Relaxed crystal structures

CaLa2B10O19 (C2), relaxed in r2SCAN:
{"group": "C2", "cell": {"a": 11.047, "b": 6.572, "c": 9.117, "beta": 91.44}, "sites": [["Ca", "2a", 0, 0, 0], ["La", "4c", 0.1626, 0.1876, 0.6417], ["B", "4c", 0.0383, 0.5118, 0.3383], ["B", "4c", 0.0663, 0.8806, 0.3735], ["B", "4c", 0.1152, 0.7487, 0.7705], ["B", "4c", 0.1726, 0.2008, 0.2916], ["B", "4c", 0.2324, 0.2094, 0.0284], ["O", "2b", 0, 0.9537, 0.5], ["O", "4c", 0.0164, 0.8973, 0.7539], ["O", "4c", 0.0707, 0.3123, 0.3659], ["O", "4c", 0.0728, 0.5425, 0.723], ["O", "4c", 0.1104, 0.6664, 0.3871], ["O", "4c", 0.1451, 0.1873, 0.1354], ["O", "4c", 0.1488, 0.7432, 0.9273], ["O", "4c", 0.1772, 1.0006, 0.363], ["O", "4c", 0.1944, 0.189, 0.8885], ["O", "4c", 0.2165, 0.8128, 0.6809]]}

CaBAsO5 (P31), relaxed in r2SCAN:
{"group": "P3_1", "cell": {"a": 6.866, "c": 6.742}, "sites": [["Ca", "3a", 0.5866, -0.0033, 0], ["As", "3a", 0.5796, -0.001, 0.5022], ["B", "3a", 0.1119, 0.0162, 0.9732], ["O", "3a", 0.354, 0.1875, 0.0258], ["O", "3a", 0.1926, 0.3298, 0.3272], ["O", "3a", 0.6223, 0.4815, 0.3304], ["O", "3a", 0.4453, 0.6043, -0.0031], ["O", "3a", 0.0675, 0.05, 0.7725]]}

CaCdB8O14 (Pm), relaxed in r2SCAN:
{"group": "Pm", "cell": {"a": 4.366, "b": 10.604, "c": 4.186, "beta": 90.34}, "sites": [["Ca", "1a", 0.3044, 0, 0.99], ["Cd", "1b", 0.6681, 0.5, 0.5174], ["B", "2c", 0.1721, 0.3798, 0.9956], ["B", "2c", 0.8271, 0.1206, 0.495], ["B", "2c", 0.6768, 0.249, 0.9726], ["B", "2c", 0.3233, 0.2505, 0.4723], ["O", "1a", 0.7181, 0, 0.385], ["O", "1b", 0.2792, 0.5, 0.8855], ["O", "2c", 0.8513, 0.362, 0.9168], ["O", "2c", 0.1477, 0.1382, 0.4179], ["O", "2c", 0.2275, 0.3667, 0.3352], ["O", "2c", 0.7771, 0.1338, 0.8355], ["O", "2c", 0.6368, 0.2239, 0.3305], ["O", "2c", 0.3621, 0.2749, 0.8317]]}

BaCaB8O14 (Pm), relaxed in PBEsol:
{"group": "Pm", "cell": {"a": 4.442, "b": 10.796, "c": 4.24, "beta": 89.73}, "sites": [["Ca", "1a", 0.32, 0, 0.005], ["Ba", "1b", 0.7151, 0.5, 0.4513], ["B", "2c", 0.1752, 0.3747, 0.9906], ["B", "2c", 0.8278, 0.1186, 0.4895], ["B", "2c", 0.6801, 0.2444, 0.964], ["B", "2c", 0.3253, 0.2466, 0.4659], ["O", "1a", 0.727, 0, 0.3742], ["O", "1b", 0.2626, 0.5, 0.8939], ["O", "2c", 0.8634, 0.3513, 0.9149], ["O", "2c", 0.1474, 0.1364, 0.4203], ["O", "2c", 0.2259, 0.3584, 0.3252], ["O", "2c", 0.7668, 0.1298, 0.8254], ["O", "2c", 0.6347, 0.2188, 0.3216], ["O", "2c", 0.3733, 0.2767, 0.8202]]}

Ca3La(BO3)3 (Amm2), relaxed in PBEsol:
{"group": "Amm2", "cell": {"a": 5.176, "b": 11.144, "c": 6.975}, "sites": [["La", "2a", 0, 0, 0.9263], ["Ca", "2b", 0.5, 0, 0.5867], ["Ca", "4e", 0.5, 0.2192, -0.0082], ["B", "4d", 0, 0.2976, 0.1599], ["B", "2b", 0.5, 0, 0.2084], ["O", "4d", 0, 0.1885, 0.0725], ["O", "8f", 0.2305, 0.3555, 0.2034], ["O", "2b", 0.5, 0, 0.0046], ["O", "4e", 0.5, 0.1081, 0.3017]]}

Ca3La(BO3)3 (Amm2), relaxed in r2SCAN:
{"group": "Amm2", "cell": {"a": 5.195, "b": 11.204, "c": 7.007}, "sites": [["La", "2a", 0, 0, 0.9263], ["Ca", "2b", 0.5, 0, 0.5854], ["Ca", "4e", 0.5, 0.2198, -0.0096], ["B", "4d", 0, 0.2979, 0.1579], ["B", "2b", 0.5, 0, 0.2069], ["O", "4d", 0, 0.1898, 0.0708], ["O", "8f", 0.2292, 0.3552, 0.2014], ["O", "2b", 0.5, 0, 0.0047], ["O", "4e", 0.5, 0.1072, 0.2994]]}

Ca3Y(BO3)3 (Amm2), relaxed in r2SCAN:
{"group": "Amm2", "cell": {"a": 5.183, "b": 10.806, "c": 6.938}, "sites": [["Y", "2a", 0, 0, 0.92], ["Ca", "2b", 0.5, 0, 0.5984], ["Ca", "4e", 0.5, 0.2167, 0.0035], ["B", "4d", 0, 0.291, 0.1738], ["B", "2b", 0.5, 0, 0.2178], ["O", "4d", 0, 0.1778, 0.0884], ["O", "8f", 0.2257, 0.3541, 0.218], ["O", "2b", 0.5, 0, 0.0134], ["O", "4e", 0.5, 0.1102, 0.3125]]}

Ca3Y(BO3)3 (Cm), relaxed in r2SCAN:
{"group": "Cm", "cell": {"a": 6.939, "b": 10.802, "c": 5.193, "beta": 90.18}, "sites": [["Y", "2a", 0.92, 0, 0.025], ["Ca", "2a", 0.5987, 0, 0.5166], ["Ca", "4b", 0.0038, 0.2166, 0.5184], ["B", "4b", 0.1738, 0.2909, 0.0146], ["B", "2a", 0.2184, 0, 0.5064], ["O", "4b", 0.0886, 0.1777, 1.0098], ["O", "4b", 0.2161, 0.3532, 0.2418], ["O", "4b", 0.2199, 0.3549, 0.7907], ["O", "2a", 0.0142, 0, 0.4913], ["O", "4b", 0.3127, 0.1103, 0.5139]]}

Ca3La(BO3)3 (Ama2), relaxed in PBEsol:
{"group": "Ama2", "cell": {"a": 10.211, "b": 11.157, "c": 7.079}, "sites": [["Ca", "4a", 0, 0, 0.92], ["Ca", "4b", 0.25, 0.0052, 0.5974], ["La", "4b", 0.25, 0.2181, 0.9968], ["Ca", "4b", 0.25, 0.7876, 0.9952], ["B", "8c", 0.0005, 0.2949, 0.1664], ["B", "4b", 0.25, 1.0019, 0.217], ["O", "8c", 0.0042, 0.1876, 0.0734], ["O", "8c", 0.1158, 0.3561, 0.2105], ["O", "8c", 0.8829, 0.3505, 0.2109], ["O", "4b", 0.25, 0.9989, 0.0181], ["O", "4b", 0.25, 0.1096, 0.3111], ["O", "4b", 0.25, 0.8953, 0.3127]]}

Ca3La(BO3)3 (Ama2), relaxed in r2SCAN:
{"group": "Ama2", "cell": {"a": 10.249, "b": 11.213, "c": 7.121}, "sites": [["Ca", "4a", 0, 0, 0.92], ["Ca", "4b", 0.25, 0.005, 0.5966], ["La", "4b", 0.25, 0.2182, 0.9964], ["Ca", "4b", 0.25, 0.7873, 0.9947], ["B", "8c", 0.0001, 0.2957, 0.1657], ["B", "4b", 0.25, 0.0014, 0.2166], ["O", "8c", 0.0031, 0.1891, 0.0735], ["O", "8c", 0.1149, 0.3559, 0.2095], ["O", "8c", 0.8835, 0.351, 0.2104], ["O", "4b", 0.25, 0.9988, 0.0194], ["O", "4b", 0.25, 0.1084, 0.31], ["O", "4b", 0.25, 0.8958, 0.3113]]}

Ca3Y(BO3)3 (Ama2), relaxed in r2SCAN:
{"group": "Ama2", "cell": {"a": 10.108, "b": 11.022, "c": 6.944}, "sites": [["Ca", "4a", 0, 0, 0.92], ["Ca", "4b", 0.25, 0.0081, 0.5993], ["Y", "4b", 0.25, 0.2189, 0.9979], ["Ca", "4b", 0.25, 0.7902, 0.9966], ["B", "8c", 0.0016, 0.2907, 0.168], ["B", "4b", 0.25, 0.0041, 0.2154], ["O", "8c", 0.0099, 0.1826, 0.0758], ["O", "8c", 0.1169, 0.355, 0.2034], ["O", "8c", 0.8818, 0.3425, 0.2178], ["O", "4b", 0.25, 1.0053, 0.0131], ["O", "4b", 0.25, 0.114, 0.307], ["O", "4b", 0.25, 0.896, 0.3125]]}

CaAl2O(BO3)2 (R32), relaxed in PBEsol:
{"group": "R32", "cell": {"a": 4.805, "c": 23.591}, "sites": [["Ca", "3a", 0, 0, 0], ["Al", "6c", 0, 0, 0.4287], ["B", "6c", 0, 0, 0.2679], ["O", "3b", 0, 0, 0.5], ["O", "18f", 0.0319, 0.3986, 0.9365]]}

Ca3Sc(BO3)3 (Ama2), relaxed in r2SCAN:
{"group": "Ama2", "cell": {"a": 10.013, "b": 10.895, "c": 6.778}, "sites": [["Ca", "4a", 0, 0, 0.92], ["Ca", "4b", 0.25, 0.009, 0.6048], ["Sc", "4b", 0.25, 0.217, 1.0084], ["Ca", "4b", 0.25, 0.7926, 1.0039], ["B", "8c", 0.0017, 0.2856, 0.1747], ["B", "4b", 0.25, 0.007, 0.216], ["O", "8c", 0.01, 0.1754, 0.0862], ["O", "8c", 0.1191, 0.3509, 0.1997], ["O", "8c", 0.8813, 0.3381, 0.2285], ["O", "4b", 0.25, 1.0118, 0.0089], ["O", "4b", 0.25, 0.1195, 0.3058], ["O", "4b", 0.25, 0.8978, 0.3154]]}

Ca3Lu(BO3)3 (Ama2), relaxed in r2SCAN:
{"group": "Ama2", "cell": {"a": 10.067, "b": 10.973, "c": 6.893}, "sites": [["Ca", "4a", 0, 0, 0.92], ["Ca", "4b", 0.25, 0.0087, 0.6005], ["Lu", "4b", 0.25, 0.2189, -0.0013], ["Ca", "4b", 0.25, 0.7911, 0.9976], ["B", "8c", 0.0018, 0.2893, 0.1696], ["B", "4b", 0.25, 0.0048, 0.2155], ["O", "8c", 0.0114, 0.1808, 0.0777], ["O", "8c", 0.1174, 0.3547, 0.2021], ["O", "8c", 0.8812, 0.3402, 0.221], ["O", "4b", 0.25, 0.0072, 0.0117], ["O", "4b", 0.25, 0.1156, 0.3066], ["O", "4b", 0.25, 0.896, 0.3134]]}

Ca3Y(BO3)3 (Cm), relaxed in PBEsol:
{"group": "Cm", "cell": {"a": 6.908, "b": 10.754, "c": 5.184, "beta": 90.27}, "sites": [["Y", "2a", 0.92, 0, 0.025], ["Ca", "2a", 0.5998, 0, 0.5139], ["Ca", "4b", 0.0049, 0.2161, 0.5171], ["B", "4b", 0.1751, 0.2907, 0.0115], ["B", "2a", 0.2197, 0, 0.5009], ["O", "4b", 0.0896, 0.1765, 0.0046], ["O", "4b", 0.2167, 0.353, 0.2404], ["O", "4b", 0.2218, 0.3556, 0.7873], ["O", "2a", 0.0142, 0, 0.4813], ["O", "4b", 0.3146, 0.1111, 0.5107]]}
